Relaxed structures: In0.375Ga0.625As/In0.3125Al0.6875As0.625P0.375 on In0.125Ga0.875As(001)

Each layer is strained to the substrate's lattice, and an alloy is one quasirandom cell.

Bulk In0.3125Al0.6875As0.625P0.375, strained in its (001) plane (11 Al, 10 As, 5 In and 6 P atoms), relaxed in r2SCAN+rVV10:
32
Lattice="8.0681 0 0 0 8.0681 0 0 0 11.4506" pbc="T T T"
Al 4.012 0.042 0.612
Al 0.013 4.044 0.642
In 0.022 8.058 0.569
Al 4.018 4.006 0.681
P 6.073 4.019 1.919
As 5.967 0.02 2.034
P 1.992 4.114 2.008
As 2.102 7.986 2.125
Al 2.006 5.971 3.511
In 6.059 5.977 3.521
In 1.967 2.088 3.562
In 6.109 2.094 3.564
As 3.932 5.926 5.004
As 4.039 2.123 5.098
As 0.098 6.04 5.076
P 0.004 2.025 5.167
Al 0.014 0.033 6.48
Al 0.014 4 6.485
Al 4.022 4.049 6.533
In 4.021 8.038 6.529
As 2.014 4.021 7.918
As 6.055 4.034 7.899
As 1.902 0.013 8.036
As 6.164 0.007 8.015
Al 1.969 6.011 9.342
Al 6.099 6.014 9.341
Al 2.015 2.059 9.387
Al 6.051 2.061 9.387
P 4.019 2.041 10.73
P 0.011 2.146 10.671
P 0.002 5.921 10.654
As 4.032 6.04 10.71

A superlattice of the two layers (15 Al, 39 As, 15 Ga, 18 In and 9 P atoms), relaxed in r2SCAN:
96
Lattice="8.0681 0 0 0 8.0681 0 0 0 34.9499" pbc="T T T"
Ga 0.019 4.064 0.704
In 0.017 8.049 0.718
Ga 4.013 7.995 0.737
Ga 4.015 4.087 0.783
As 6.067 4.14 2.112
As 1.999 4.117 2.155
As 5.949 7.95 2.205
As 2.117 7.966 2.248
In 6.008 2.043 3.649
In 2.055 2.04 3.703
Ga 2.039 6.008 3.69
Ga 6.026 6.01 3.678
As 8.063 6.044 5.043
As 4.036 5.943 5.144
As 8.05 2.001 5.212
As 4.048 2.118 5.332
Ga 4.036 4.077 6.742
In 8.063 4.067 6.738
In 4.036 8.02 6.741
In 8.063 8.013 6.747
As 2.118 4.054 8.25
As 5.946 4.055 8.255
As 2.017 8.061 8.364
As 6.048 8.06 8.369
Ga 2.05 2.055 9.696
Ga 6.015 2.055 9.696
Ga 2.049 6.025 9.697
Ga 6.016 6.025 9.697
As 8.064 5.953 11.02
As 8.065 2.129 11.057
As 4.035 6.06 11.124
As 4.034 2.009 11.161
Ga 4.037 4.059 12.516
Ga 8.062 4.069 12.54
In 8.06 8.052 12.541
Ga 4.037 8.04 12.569
As 2.036 4.117 13.907
As 6.028 4.106 13.93
As 2.107 7.98 14.042
As 5.957 7.991 14.063
In 2.061 2.061 15.483
In 6 2.06 15.538
Ga 2.063 6 15.457
Ga 6.003 6.002 15.469
As 0.005 5.929 16.796
As 0.022 2.131 17.043
As 4.027 6.011 16.961
As 4.001 2.045 17.192
Al 0.018 4.103 18.432
In 0.028 7.993 18.37
Al 4.007 8.013 18.416
Al 4.015 4.088 18.516
P 6.084 4.071 19.719
P 1.981 4.162 19.817
As 5.968 8.049 19.828
As 2.101 7.949 19.932
In 1.973 2.09 21.32
In 6.107 2.096 21.314
Al 1.998 5.975 21.349
In 6.071 5.985 21.363
As 3.933 5.923 22.818
P 0.003 2.028 22.926
As 4.042 2.128 22.865
As 0.101 6.043 22.903
Al 0.017 0.05 24.261
Al 0.015 3.988 24.269
Al 4.024 4.037 24.322
In 4.023 8.049 24.312
As 2.013 4.016 25.697
As 6.06 4.029 25.678
As 1.9 0.018 25.811
As 6.171 0.011 25.789
Al 1.966 6.013 27.111
Al 6.109 6.016 27.11
Al 2.011 2.057 27.157
Al 6.06 2.058 27.156
P 0.013 2.147 28.442
P 0.004 5.92 28.434
P 4.023 2.035 28.471
As 4.036 6.046 28.461
Al 4.017 0.05 29.808
In 0.025 8.064 29.791
Al 0.016 4.037 29.871
Al 4.026 3.998 29.851
P 6.044 4.002 31.113
As 5.96 0.042 31.24
P 2.035 4.096 31.196
As 2.117 8.004 31.327
Al 2.054 5.963 32.666
In 6.012 5.975 32.682
In 2.01 2.098 32.787
In 6.061 2.106 32.796
As 0.101 5.952 34.114
As 3.931 6.011 34.232
P 0.004 2.128 34.317
As 4.032 2.032 34.421
